Relaxed structures from a DFT study of an O vacancy holding one H in amorphous Ga2O3

They can include metastable forms and reference structures, such as a clean host or a free molecule. Learned potentials proposed many of the starting structures, and made any amorphous part.

A periodic cell (Ga72HO107, charge +1), relaxed in r2SCAN:
180
Lattice="12.8654 0 0 0 12.8654 0 0 0 12.8654" pbc="T T T"
O 12.731 12.003 0.072
Ga 10.789 6.236 0.178
O 5.026 11.191 0.16
Ga 5.951 4.305 0.313
O 6.481 7.085 0.27
Ga 6.863 11.225 0.386
O 12.118 9.237 0.482
O 3.352 0.904 0.614
Ga 7.034 1.352 0.747
O 1.946 6.09 0.686
Ga 1.836 2.031 0.758
Ga 8.028 6.483 0.932
Ga 2.262 7.934 1.008
O 9.748 10.123 1.074
Ga 11.37 11.131 1.063
Ga 5.361 8.151 1.227
O 8.37 2.393 1.447
O 12.819 4.133 1.437
Ga 4.343 12.383 1.377
Ga 11.53 1.418 1.791
O 2.552 3.457 1.846
O 10.596 12.701 1.831
O 5.834 0.572 1.956
O 0.531 1.473 2.039
O 11.09 6.264 1.965
O 3.758 7.792 2.023
O 5.586 4.177 2.131
O 7.612 11.498 2.111
Ga 1.517 5.083 2.221
O 6.116 9.489 2.198
Ga 12.271 8.828 2.309
O 8.456 5.563 2.473
O 1.153 8.242 2.537
Ga 8.437 9.875 2.456
O 8.411 8.044 2.571
O 10.723 2.823 2.689
O 12.256 10.68 2.693
Ga 11.631 4.586 2.837
O 3.832 11.461 2.882
Ga 3.967 3.923 2.952
O 5.931 6.76 3.035
Ga 6.896 4.962 3.29
O 3.084 5.5 3.346
Ga 9.005 2.464 3.445
Ga 9.95 6.813 3.398
Ga 9.815 12.311 3.495
Ga 6.761 12.733 3.451
O 8.467 0.659 3.732
O 0.345 5.35 3.652
Ga 4.21 6.99 3.73
O 11.203 8.285 3.704
Ga 1.19 1.699 3.772
Ga 5.302 9.931 3.786
O 7.415 3.272 3.907
O 9.396 10.571 3.922
H 2.61 2.211 4.073
Ga 1.995 8.825 4.095
O 10.553 5.167 4.224
Ga 7.348 7.468 4.158
O 1.183 12.807 4.24
Ga 12.697 11.493 4.307
Ga 2.72 11.816 4.254
O 11.311 0.041 4.415
O 3.854 8.869 4.353
O 6.096 11.389 4.597
O 4.515 3.62 4.721
O 1.509 10.457 4.665
O 5.755 0.931 4.767
O 12.768 2.46 4.857
O 7.017 5.756 5.007
O 9.104 7.527 4.954
O 6.448 8.832 4.96
Ga 10.363 9.395 5.018
Ga 6.122 2.641 5.066
O 9.871 2.635 5.281
Ga 0.588 6.157 5.328
O 1.746 7.578 5.395
Ga 11.295 1.492 5.563
O 4.2 6.524 5.596
O 11.81 10.497 5.627
Ga 10.474 4.374 5.852
Ga 3.606 4.811 5.89
O 3.575 12.121 5.868
O 1.721 4.716 5.986
Ga 5.432 12.429 6.045
Ga 0.654 3.283 6.356
O 12.019 6.466 6.397
O 6.756 3.302 6.607
Ga 7.504 5.02 6.596
Ga 3.268 7.763 6.678
O 9.661 9.192 6.702
O 9.288 5.381 6.809
Ga 6.438 8.861 6.766
Ga 9.322 7.285 6.869
O 11.809 3.672 6.958
O 8.821 11.955 7.127
O 1.496 1.906 7.193
Ga 2.546 11.363 7.215
O 11.575 0.735 7.26
O 2.954 9.547 7.296
Ga 12.445 10.496 7.346
O 7.538 7.568 7.465
O 5.986 10.472 7.502
O 6.232 0.134 7.56
O 4.061 4.503 7.645
O 0.826 11.86 7.608
O 4.993 8.088 7.786
O 0.217 8.856 7.811
Ga 10.096 12.787 8.012
O 2.371 6.928 8.126
Ga 12.124 7.131 8.144
Ga 5.732 3.58 8.173
O 6.715 5.191 8.25
Ga 7.397 11.615 8.224
O 4.628 2.041 8.266
Ga 2.878 2.385 8.339
Ga 0.272 0.811 8.516
O 10.345 7.61 8.516
Ga 9.767 9.397 8.565
O 10.993 10.901 8.594
Ga 4.397 9.857 8.7
O 3.655 11.709 8.651
Ga 11.557 3.843 8.835
Ga 6.153 6.853 8.752
Ga 1.664 8.486 9.017
Ga 3.147 5.523 9.14
O 12.39 5.478 9.082
O 9.824 3.919 9.23
O 8.182 10.042 9.222
Ga 5.94 0.942 9.259
O 9.56 0.937 9.423
O 12.648 2.467 9.418
O 6.876 2.583 9.36
O 2.329 3.787 9.386
O 2.032 1.109 9.566
Ga 8.707 2.626 9.661
O 4.763 6.133 9.859
O 3.027 9.225 9.944
O 7.248 12.55 9.895
O 0.257 7.718 9.993
Ga 3.149 12.615 10.148
O 12.422 12.761 10.063
O 5.309 10.208 10.336
O 6.743 7.649 10.358
Ga 11.411 11.166 10.434
Ga 6.966 9.475 10.5
Ga 1.263 2.794 10.603
O 4.615 0.775 10.689
Ga 0.355 5.934 10.69
O 2.233 5.986 10.801
O 10.492 9.352 10.942
O 0.09 10.185 10.852
Ga 8.71 0.222 11.07
O 8.661 2.161 11.49
O 0.326 4.215 11.472
Ga 5.371 6.907 11.491
Ga 12.188 8.574 11.474
O 2.711 11.537 11.539
Ga 3.821 9.903 11.619
O 10.345 12.205 11.583
Ga 12.122 0.562 11.777
O 2.876 3.155 12.05
O 12.165 6.782 12.038
O 0.828 1.661 12.079
Ga 4.243 1.865 12.099
Ga 2.853 5.052 12.247
O 7.647 9.857 12.193
Ga 1.133 10.832 12.224
O 4.666 5.333 12.408
O 4.489 8.321 12.352
Ga 9.378 9.178 12.414
O 7.562 12.808 12.572
O 5.838 2.512 12.7
Ga 12.07 3.557 12.718
O 10.437 4.453 12.664
O 11.265 1.877 12.849
Ga 8.931 3.384 12.832
O 7.678 4.777 12.813
O 9.336 7.333 12.768
O 2.165 9.426 12.832

A periodic cell (Ga72HO107, charge +1), relaxed in HSE06:
180
Lattice="12.8654 0 0 0 12.8654 0 0 0 12.8654" pbc="T T T"
O 12.737 11.994 0.064
Ga 10.769 6.236 0.181
O 5.036 11.208 0.156
Ga 5.944 4.311 0.33
O 6.465 7.095 0.282
Ga 6.865 11.233 0.379
O 12.132 9.234 0.502
O 3.36 0.909 0.608
Ga 7.034 1.356 0.742
O 1.94 6.087 0.689
Ga 1.843 2.034 0.751
Ga 8.011 6.52 0.959
Ga 2.249 7.933 1.02
O 9.767 10.137 1.069
Ga 11.395 11.128 1.077
Ga 5.338 8.174 1.213
O 8.367 2.399 1.438
O 12.814 4.13 1.432
Ga 4.347 12.388 1.375
Ga 11.54 1.429 1.776
O 10.632 12.702 1.847
O 2.546 3.449 1.864
O 5.848 0.564 1.951
O 0.536 1.482 2.031
O 11.071 6.248 1.966
O 3.753 7.768 2.008
O 5.581 4.18 2.145
O 7.606 11.478 2.106
Ga 1.519 5.075 2.219
O 6.081 9.494 2.195
Ga 12.277 8.829 2.323
O 8.443 5.596 2.494
Ga 8.472 9.886 2.451
O 8.394 8.066 2.567
O 1.157 8.252 2.552
O 10.724 2.817 2.687
O 12.261 10.674 2.71
Ga 11.633 4.586 2.832
O 3.818 11.488 2.875
Ga 3.961 3.924 2.96
O 5.93 6.756 3.047
Ga 6.89 4.97 3.3
O 3.083 5.499 3.343
Ga 9.006 2.458 3.435
Ga 9.944 6.793 3.404
Ga 6.769 12.723 3.441
Ga 9.836 12.319 3.499
O 0.347 5.35 3.644
O 8.476 0.652 3.71
Ga 4.208 6.987 3.723
O 11.185 8.283 3.693
Ga 1.185 1.694 3.766
Ga 5.311 9.921 3.793
O 7.427 3.28 3.904
O 9.416 10.582 3.915
H 2.606 2.21 4.084
Ga 2.002 8.831 4.108
O 10.563 5.155 4.226
Ga 7.342 7.471 4.153
O 1.18 12.804 4.224
O 3.858 8.861 4.327
Ga 12.707 11.485 4.321
Ga 2.722 11.829 4.251
O 11.313 0.016 4.451
O 6.078 11.398 4.591
O 4.509 3.616 4.725
O 1.524 10.464 4.666
O 5.782 0.942 4.758
O 12.772 2.444 4.865
O 9.093 7.503 4.942
O 7.001 5.758 5.015
O 6.45 8.833 4.968
Ga 10.377 9.402 5.008
Ga 6.127 2.655 5.054
O 9.877 2.619 5.276
Ga 0.599 6.154 5.321
O 1.747 7.582 5.4
Ga 11.301 1.484 5.568
O 4.18 6.522 5.592
O 11.835 10.468 5.637
Ga 10.462 4.355 5.847
Ga 3.605 4.809 5.894
O 3.573 12.139 5.864
O 1.72 4.707 5.976
Ga 5.424 12.459 6.025
Ga 0.654 3.28 6.354
O 12.039 6.477 6.39
O 6.749 3.312 6.598
Ga 7.496 5.029 6.599
Ga 3.265 7.756 6.689
O 9.622 9.195 6.659
O 9.283 5.374 6.794
Ga 6.438 8.844 6.772
Ga 9.313 7.28 6.852
O 11.811 3.683 6.951
O 1.495 1.916 7.202
Ga 2.561 11.358 7.212
O 8.827 11.943 7.168
O 11.572 0.738 7.269
O 2.995 9.552 7.269
Ga 12.468 10.484 7.358
O 7.54 7.556 7.468
O 6.002 10.441 7.532
O 6.214 0.11 7.558
O 4.056 4.502 7.648
O 0.839 11.851 7.597
O 4.998 8.069 7.788
O 0.236 8.848 7.834
Ga 10.098 12.798 8.027
O 2.379 6.923 8.14
Ga 12.122 7.135 8.13
Ga 5.726 3.578 8.162
O 6.703 5.188 8.247
Ga 7.385 11.609 8.236
O 4.626 2.04 8.254
Ga 2.877 2.369 8.35
Ga 0.275 0.81 8.518
O 10.351 7.644 8.472
Ga 9.748 9.424 8.504
O 11.005 10.886 8.591
Ga 4.407 9.852 8.689
O 3.654 11.699 8.655
Ga 11.56 3.853 8.828
Ga 6.148 6.844 8.761
Ga 1.663 8.457 9.047
Ga 3.151 5.512 9.149
O 12.381 5.494 9.082
Ga 5.939 0.948 9.249
O 9.831 3.915 9.228
O 8.191 10.041 9.235
O 6.874 2.585 9.343
O 9.544 0.952 9.421
O 12.654 2.475 9.403
O 2.352 3.768 9.407
O 2.028 1.092 9.56
Ga 8.701 2.638 9.659
O 4.759 6.129 9.87
O 3.029 9.225 9.927
O 7.243 12.563 9.892
O 0.259 7.719 10.022
Ga 3.153 12.611 10.147
O 12.412 12.76 10.053
O 5.312 10.188 10.332
O 6.741 7.641 10.362
Ga 11.406 11.155 10.437
Ga 6.971 9.463 10.501
Ga 1.25 2.797 10.601
O 4.603 0.797 10.677
Ga 0.34 5.935 10.698
O 2.219 5.965 10.801
O 0.086 10.186 10.862
O 10.505 9.359 10.975
Ga 8.709 0.236 11.066
O 8.652 2.179 11.486
O 0.298 4.208 11.459
Ga 5.373 6.905 11.497
Ga 12.186 8.576 11.493
O 2.716 11.522 11.53
Ga 3.819 9.893 11.597
O 10.346 12.22 11.562
Ga 12.132 0.555 11.771
O 12.143 6.78 12.042
O 0.839 1.655 12.068
Ga 4.242 1.875 12.098
O 2.874 3.163 12.075
O 7.651 9.862 12.191
Ga 1.141 10.824 12.221
Ga 2.856 5.059 12.251
O 4.491 8.327 12.338
O 4.666 5.333 12.411
Ga 9.379 9.186 12.421
O 7.572 12.815 12.573
O 5.833 2.519 12.71
Ga 12.055 3.566 12.717
O 10.424 4.454 12.669
O 11.285 1.875 12.839
Ga 8.909 3.403 12.829
O 7.666 4.794 12.844
O 9.327 7.345 12.79
O 2.16 9.412 12.826

A periodic cell (Ga72HO107, net moment 1 μB), relaxed in r2SCAN:
180
Lattice="12.8654 0 0 0 12.8654 0 0 0 12.8654" pbc="T T T"
O 2.207 9.512 0.009
O 5.013 11.227 0.131
O 12.754 12.045 0.061
Ga 10.762 6.25 0.191
Ga 5.915 4.31 0.345
O 6.462 7.098 0.279
Ga 6.846 11.224 0.407
O 3.353 0.953 0.511
O 12.163 9.271 0.503
O 1.82 6.221 0.649
Ga 7.029 1.367 0.719
Ga 1.805 2.011 0.716
Ga 7.999 6.479 0.938
Ga 2.23 7.989 1.013
O 2.503 3.716 1.148
O 9.79 10.135 1.08
Ga 11.398 11.172 1.056
Ga 5.328 8.139 1.242
Ga 4.323 12.45 1.331
O 8.364 2.398 1.444
O 12.762 4.155 1.454
Ga 11.513 1.458 1.761
O 10.601 12.73 1.822
O 5.856 0.557 1.929
O 0.52 1.487 1.994
O 11.059 6.289 1.976
O 3.726 7.712 2.021
Ga 1.521 5.114 2.137
O 7.62 11.481 2.121
O 5.596 4.179 2.156
O 6.05 9.516 2.168
Ga 12.291 8.893 2.34
O 8.428 5.6 2.504
Ga 8.498 9.898 2.47
O 8.396 8.082 2.591
O 1.176 8.356 2.575
O 10.71 2.838 2.694
O 12.268 10.749 2.714
O 3.775 11.555 2.821
H 3.613 2.136 2.901
Ga 11.635 4.626 2.857
Ga 3.986 3.643 2.956
O 5.92 6.767 3.054
O 3.113 5.283 3.241
Ga 6.863 4.964 3.315
Ga 9.938 6.838 3.407
Ga 6.766 12.742 3.438
Ga 9.005 2.479 3.456
Ga 9.846 12.345 3.497
O 0.369 5.422 3.613
O 8.479 0.668 3.726
Ga 1.183 1.862 3.733
Ga 4.155 6.869 3.669
O 11.2 8.323 3.705
Ga 5.322 9.898 3.8
O 7.438 3.293 3.942
O 9.429 10.61 3.939
Ga 2.025 8.92 4.127
O 10.565 5.193 4.243
Ga 7.342 7.464 4.169
Ga 2.748 11.952 4.227
O 1.222 0.095 4.251
O 3.866 8.875 4.333
Ga 12.744 11.582 4.321
O 11.334 0.079 4.423
O 6.065 11.402 4.571
O 1.552 10.576 4.684
O 5.816 0.949 4.783
O 4.607 3.672 4.82
O 12.731 2.546 4.867
O 7.007 5.767 5.042
O 9.1 7.533 4.963
O 6.481 8.853 4.971
Ga 10.408 9.44 5.029
Ga 6.16 2.663 5.125
O 9.875 2.657 5.304
Ga 0.619 6.18 5.304
O 1.722 7.647 5.401
O 4.129 6.526 5.537
Ga 11.306 1.526 5.58
O 11.86 10.53 5.627
Ga 10.502 4.391 5.871
Ga 3.644 4.799 5.927
O 3.594 12.179 5.859
O 1.747 4.739 5.98
Ga 5.449 12.448 6.035
Ga 0.669 3.32 6.38
O 12.053 6.46 6.397
Ga 7.535 5.03 6.621
O 6.839 3.293 6.667
Ga 3.259 7.762 6.67
O 9.716 9.2 6.706
O 9.317 5.401 6.824
Ga 6.444 8.85 6.776
Ga 9.335 7.302 6.869
O 11.822 3.695 6.999
O 1.491 1.879 7.132
O 8.838 11.951 7.137
Ga 2.556 11.361 7.167
O 11.583 0.736 7.261
O 2.977 9.552 7.273
Ga 12.462 10.494 7.36
O 7.561 7.585 7.487
O 6.003 10.464 7.509
O 6.247 0.13 7.559
O 0.843 11.854 7.603
O 4.151 4.588 7.676
O 4.999 8.069 7.775
O 0.218 8.851 7.853
Ga 10.107 12.793 8.023
O 2.384 6.942 8.143
Ga 12.139 7.121 8.144
Ga 5.762 3.608 8.201
Ga 7.412 11.602 8.231
O 4.632 2.079 8.261
Ga 2.872 2.388 8.283
O 6.775 5.205 8.293
Ga 0.286 0.822 8.502
O 10.364 7.614 8.522
Ga 9.786 9.396 8.581
O 11.006 10.903 8.605
O 3.667 11.704 8.606
Ga 4.406 9.868 8.696
Ga 6.147 6.848 8.778
Ga 11.579 3.861 8.874
Ga 1.689 8.486 9.043
O 2.135 3.858 9.104
O 12.382 5.514 9.133
Ga 5.963 0.941 9.243
Ga 3.131 5.506 9.168
O 8.197 10.031 9.233
O 9.841 3.928 9.265
O 9.582 0.949 9.432
O 12.643 2.455 9.439
O 6.885 2.583 9.383
O 2.056 1.113 9.505
Ga 8.721 2.63 9.674
O 4.76 6.125 9.878
O 3.052 9.247 9.948
O 7.285 12.552 9.884
O 12.44 12.759 10.047
O 0.329 7.735 10.068
Ga 3.166 12.62 10.095
O 5.328 10.23 10.329
O 6.718 7.651 10.383
Ga 11.421 11.176 10.446
Ga 1.333 2.844 10.541
Ga 6.97 9.467 10.513
O 4.676 0.698 10.645
Ga 0.398 5.95 10.736
O 2.265 5.887 10.856
O 0.095 10.201 10.87
O 10.504 9.355 10.961
Ga 8.722 0.217 11.079
O 8.662 2.16 11.502
O 3.045 3.161 11.517
O 0.346 4.21 11.481
Ga 5.314 6.895 11.517
Ga 12.206 8.585 11.5
O 2.714 11.567 11.497
Ga 3.856 9.955 11.64
O 10.354 12.207 11.587
Ga 12.18 0.606 11.742
O 0.887 1.674 12.013
Ga 4.262 1.883 11.973
O 12.119 6.787 12.03
O 7.652 9.871 12.204
Ga 1.155 10.87 12.217
Ga 2.812 4.913 12.375
O 4.481 8.349 12.363
Ga 9.379 9.191 12.425
O 4.622 5.351 12.476
O 7.57 12.8 12.577
O 5.828 2.519 12.682
Ga 12.06 3.595 12.712
O 10.415 4.468 12.661
O 11.296 1.897 12.812
Ga 8.908 3.402 12.834
O 7.652 4.784 12.826
O 9.31 7.349 12.789

A periodic cell (Ga72HO107, net moment 1 μB), relaxed in HSE06:
180
Lattice="12.8654 0 0 0 12.8654 0 0 0 12.8654" pbc="T T T"
O 2.209 9.52 0.017
O 5.021 11.242 0.124
O 12.758 12.048 0.063
Ga 10.725 6.245 0.192
O 6.437 7.107 0.29
Ga 5.909 4.31 0.364
Ga 6.849 11.232 0.398
O 3.353 0.959 0.5
O 12.19 9.272 0.54
O 1.81 6.23 0.644
Ga 7.024 1.367 0.717
Ga 1.804 2.017 0.696
Ga 7.973 6.519 0.97
Ga 2.215 7.998 1.021
O 2.485 3.725 1.132
O 9.816 10.148 1.079
Ga 11.435 11.165 1.082
Ga 5.297 8.165 1.223
Ga 4.322 12.454 1.323
O 8.353 2.401 1.44
O 12.748 4.153 1.433
Ga 11.525 1.468 1.743
O 10.643 12.729 1.845
O 5.865 0.543 1.923
O 0.527 1.5 1.985
O 11.035 6.275 1.976
O 3.717 7.693 2.005
Ga 1.516 5.112 2.118
O 7.615 11.458 2.116
O 5.593 4.175 2.173
O 6.006 9.524 2.162
Ga 12.299 8.888 2.367
O 8.408 5.631 2.526
Ga 8.536 9.907 2.464
O 8.375 8.104 2.586
O 1.18 8.357 2.598
O 10.711 2.824 2.695
O 12.274 10.738 2.748
Ga 11.632 4.623 2.839
O 3.747 11.589 2.806
H 3.597 2.145 2.88
Ga 3.982 3.649 2.971
O 5.913 6.76 3.063
O 3.107 5.282 3.232
Ga 6.856 4.965 3.328
Ga 9.007 2.47 3.45
Ga 9.928 6.812 3.412
Ga 6.772 12.727 3.427
Ga 9.868 12.353 3.503
O 0.372 5.411 3.591
O 8.487 0.658 3.707
Ga 1.175 1.857 3.729
Ga 4.151 6.869 3.659
O 11.176 8.318 3.701
Ga 5.333 9.88 3.808
O 7.452 3.298 3.945
O 9.451 10.62 3.933
Ga 2.033 8.923 4.146
O 1.216 0.092 4.244
O 10.569 5.168 4.234
Ga 7.331 7.46 4.159
Ga 2.748 11.966 4.224
O 3.869 8.861 4.309
Ga 12.757 11.57 4.351
O 11.333 0.042 4.474
O 6.044 11.404 4.564
O 1.571 10.581 4.692
O 5.838 0.953 4.771
O 4.598 3.658 4.826
O 12.734 2.528 4.882
O 9.077 7.489 4.946
O 6.482 8.847 4.978
Ga 10.43 9.455 5.02
Ga 6.165 2.667 5.114
O 6.978 5.762 5.052
O 9.884 2.64 5.305
Ga 0.642 6.165 5.275
O 1.715 7.649 5.413
O 4.101 6.524 5.53
Ga 11.312 1.514 5.587
O 11.898 10.483 5.653
Ga 10.5 4.375 5.861
Ga 3.647 4.796 5.932
O 3.592 12.198 5.854
O 1.749 4.724 5.97
Ga 5.443 12.47 6.017
O 12.061 6.454 6.338
Ga 0.669 3.312 6.386
Ga 7.528 5.026 6.617
O 9.655 9.205 6.648
O 6.832 3.294 6.658
Ga 3.256 7.754 6.687
O 9.311 5.388 6.807
Ga 9.307 7.293 6.841
Ga 6.44 8.834 6.78
O 11.832 3.724 7
O 1.492 1.875 7.137
O 3.015 9.554 7.245
Ga 2.572 11.353 7.16
O 8.855 11.937 7.184
O 11.586 0.741 7.272
Ga 12.493 10.459 7.393
O 7.559 7.578 7.49
O 6.021 10.438 7.531
O 6.239 0.108 7.552
O 0.857 11.825 7.602
O 4.157 4.592 7.675
O 5.004 8.052 7.776
O 0.223 8.806 7.918
Ga 10.114 12.814 8.043
Ga 12.121 7.111 8.06
O 4.635 2.079 8.247
Ga 5.761 3.608 8.189
O 2.398 6.935 8.165
Ga 7.406 11.597 8.242
Ga 2.873 2.362 8.291
O 6.771 5.202 8.286
Ga 0.285 0.829 8.509
O 10.368 7.645 8.451
Ga 9.763 9.422 8.501
O 11.021 10.874 8.602
O 3.674 11.7 8.6
Ga 4.422 9.87 8.686
Ga 6.144 6.838 8.785
Ga 11.602 3.902 8.877
O 2.158 3.839 9.104
O 12.397 5.58 9.121
Ga 1.706 8.445 9.102
Ga 5.971 0.95 9.228
Ga 3.139 5.488 9.178
O 8.209 10.027 9.243
O 9.87 3.944 9.292
O 9.566 0.978 9.426
O 12.658 2.479 9.411
O 6.894 2.589 9.362
O 2.053 1.097 9.502
Ga 8.726 2.661 9.676
O 4.762 6.117 9.887
O 3.073 9.265 9.931
O 7.286 12.567 9.878
O 12.409 12.77 10.03
Ga 3.178 12.615 10.085
O 0.434 7.772 10.227
O 5.344 10.222 10.325
O 6.715 7.644 10.385
Ga 1.323 2.859 10.539
Ga 6.98 9.455 10.515
Ga 11.405 11.162 10.451
O 4.673 0.718 10.625
Ga 0.391 5.973 10.761
O 2.261 5.838 10.858
O 0.085 10.231 10.893
O 10.527 9.363 11.008
Ga 8.717 0.241 11.073
O 0.285 4.211 11.436
O 8.647 2.183 11.497
O 3.03 3.151 11.53
Ga 5.316 6.892 11.521
O 2.727 11.564 11.486
Ga 12.222 8.6 11.55
Ga 3.865 9.959 11.623
O 10.349 12.232 11.562
Ga 12.168 0.596 11.735
O 0.87 1.684 12.002
Ga 4.262 1.885 11.966
O 12.067 6.785 12.032
O 7.659 9.876 12.204
Ga 1.169 10.88 12.216
O 4.477 8.355 12.344
Ga 2.822 4.91 12.382
Ga 9.382 9.198 12.435
O 4.626 5.343 12.477
O 7.575 12.808 12.576
O 5.821 2.523 12.691
Ga 12.036 3.6 12.695
O 10.391 4.464 12.674
O 11.296 1.895 12.804
Ga 8.88 3.417 12.837
O 9.288 7.362 12.814
O 7.637 4.802 12.862

A periodic cell (Ga72HO107, charge -1), relaxed in r2SCAN:
180
Lattice="12.8654 0 0 0 12.8654 0 0 0 12.8654" pbc="T T T"
O 2.161 9.547 0.056
O 12.709 12.049 0.059
Ga 10.72 6.275 0.18
O 6.397 7.355 0.337
O 5.15 10.36 0.272
Ga 5.931 4.286 0.383
Ga 6.777 11.219 0.361
O 3.341 1.076 0.535
O 12.098 9.254 0.496
O 1.918 6.211 0.648
Ga 7.08 1.399 0.667
Ga 1.726 1.99 0.673
Ga 2.435 7.955 0.929
O 2.417 3.688 1.039
Ga 7.903 6.63 1.045
Ga 5.299 8.633 1.129
O 9.733 10.112 1.127
Ga 11.356 11.123 1.053
O 8.395 2.436 1.416
O 12.749 4.113 1.424
Ga 11.472 1.419 1.729
O 10.561 12.696 1.804
O 11.117 6.27 1.95
O 5.983 0.684 1.957
O 0.482 1.44 2.006
Ga 1.552 5.067 2.084
O 7.566 11.487 2.06
O 5.689 4.151 2.184
O 3.838 7.957 2.203
Ga 4.185 1.118 2.271
Ga 12.37 8.867 2.324
O 8.505 5.533 2.447
O 1.257 8.323 2.499
O 6.299 9.345 2.545
Ga 8.343 9.836 2.476
O 8.483 7.983 2.605
O 10.724 2.794 2.704
O 12.239 10.725 2.696
Ga 11.661 4.605 2.835
Ga 4.091 3.448 2.943
O 3.705 12.355 2.925
O 3.206 5.151 3.103
O 6.066 6.626 3.101
Ga 6.986 4.902 3.326
Ga 9.023 2.416 3.44
Ga 9.999 6.822 3.373
Ga 6.771 12.695 3.413
Ga 4.28 6.636 3.483
Ga 9.816 12.259 3.475
O 0.426 5.38 3.574
O 8.483 0.616 3.719
O 11.259 8.297 3.691
Ga 1.004 1.775 3.773
H 2.22 2.697 3.898
O 9.35 10.535 3.931
O 7.48 3.232 3.966
Ga 2.163 8.906 4.014
Ga 5.481 9.783 4.104
O 10.612 5.167 4.232
Ga 7.409 7.387 4.232
Ga 12.711 11.524 4.314
Ga 2.679 12.015 4.304
O 11.273 0.022 4.422
O 1.087 0.093 4.45
O 1.546 10.555 4.508
O 6.117 11.41 4.649
O 3.888 9.137 4.664
O 5.793 0.961 4.762
O 4.615 3.62 4.829
O 12.629 2.55 4.893
O 9.193 7.497 4.979
Ga 10.377 9.369 5.01
O 7.134 5.689 5.1
Ga 6.195 2.656 5.154
O 6.632 8.753 5.157
O 9.844 2.616 5.317
Ga 0.667 6.19 5.255
O 1.765 7.662 5.316
O 4.138 6.51 5.386
Ga 11.255 1.461 5.583
O 11.836 10.481 5.619
Ga 10.506 4.337 5.842
O 1.761 4.716 5.941
Ga 3.661 4.8 5.897
O 3.554 12.183 5.94
Ga 5.4 12.5 6.019
Ga 0.649 3.324 6.379
O 12.115 6.458 6.367
Ga 3.316 7.808 6.542
O 6.861 3.266 6.705
Ga 7.589 5 6.717
O 9.7 9.174 6.722
O 9.383 5.354 6.865
Ga 9.389 7.257 6.894
O 11.814 3.699 7.013
Ga 6.535 8.765 6.95
O 1.46 1.854 7.098
Ga 2.567 11.335 7.25
O 8.822 11.935 7.158
O 11.554 0.7 7.269
Ga 12.445 10.468 7.348
O 2.94 9.513 7.364
O 6.216 0.082 7.559
O 4.195 4.621 7.641
O 7.631 7.467 7.596
O 6.006 10.379 7.604
O 0.835 11.819 7.617
O 5.015 7.983 7.791
O 0.219 8.834 7.832
O 2.424 6.925 8.054
Ga 12.184 7.104 8.113
Ga 10.095 12.756 8.061
O 4.611 2.057 8.234
Ga 5.746 3.576 8.211
Ga 7.394 11.556 8.231
Ga 2.845 2.338 8.252
O 6.802 5.135 8.382
Ga 0.27 0.796 8.485
O 10.416 7.587 8.524
Ga 9.801 9.354 8.599
O 11 10.879 8.607
O 3.694 11.667 8.667
Ga 4.413 9.818 8.757
Ga 11.564 3.856 8.878
Ga 6.112 6.757 8.86
O 2.111 3.841 9.014
Ga 1.734 8.459 8.969
Ga 3.119 5.492 9.122
O 12.382 5.505 9.119
Ga 5.938 0.9 9.24
O 8.19 9.958 9.224
O 9.835 3.897 9.322
O 12.638 2.438 9.412
O 6.862 2.532 9.391
O 9.551 0.93 9.457
O 2.046 1.068 9.472
Ga 8.692 2.611 9.709
O 4.73 6.047 9.931
O 7.26 12.501 9.873
O 3.042 9.203 9.974
O 12.387 12.749 10.025
O 0.374 7.734 10.053
Ga 3.166 12.604 10.132
O 5.32 10.136 10.393
Ga 1.327 2.851 10.5
O 6.648 7.606 10.453
Ga 6.987 9.417 10.545
Ga 11.417 11.142 10.457
O 4.674 0.691 10.657
Ga 0.384 5.948 10.725
O 2.242 5.837 10.817
O 10.539 9.339 10.947
O 0.121 10.224 10.894
Ga 8.686 0.173 11.069
O 3.065 3.172 11.396
O 0.304 4.189 11.441
O 8.613 2.161 11.544
Ga 12.261 8.586 11.497
O 2.762 11.555 11.536
Ga 5.255 6.85 11.608
O 10.313 12.173 11.581
Ga 12.153 0.594 11.718
Ga 3.81 9.849 11.685
O 0.876 1.638 11.95
Ga 4.242 1.893 11.975
O 12.101 6.784 12.012
O 7.747 9.932 12.147
Ga 2.821 4.876 12.332
Ga 1.174 10.922 12.251
O 4.094 8.081 12.412
Ga 9.424 9.198 12.436
O 4.627 5.306 12.534
O 7.442 12.789 12.512
O 10.392 4.492 12.625
O 5.831 2.524 12.662
Ga 12.018 3.6 12.683
O 11.29 1.886 12.791
Ga 8.852 3.5 12.82
O 7.603 4.896 12.812
O 9.269 7.365 12.803
